Relaxed crystal structures

VW3 (Immm), relaxed in r2SCAN:
{"group": "Immm", "cell": {"a": 3.127, "b": 4.421, "c": 8.808}, "sites": [["V", "2a", 0, 0, 0], ["W", "2c", 0.5, 0.5, 0], ["W", "4j", 0.5, 0, 0.249]]}
